Relaxed crystal structures

MnNiP (P4/nmm), relaxed in PBE:
{"group": "P4/nmm", "origin": 1, "cell": {"a": 3.488, "c": 5.793}, "sites": [["Ni", "2a", 0, 0, 0], ["Mn", "2c", 0, 0.5, 0.3592], ["P", "2c", 0, 0.5, 0.7436]]}
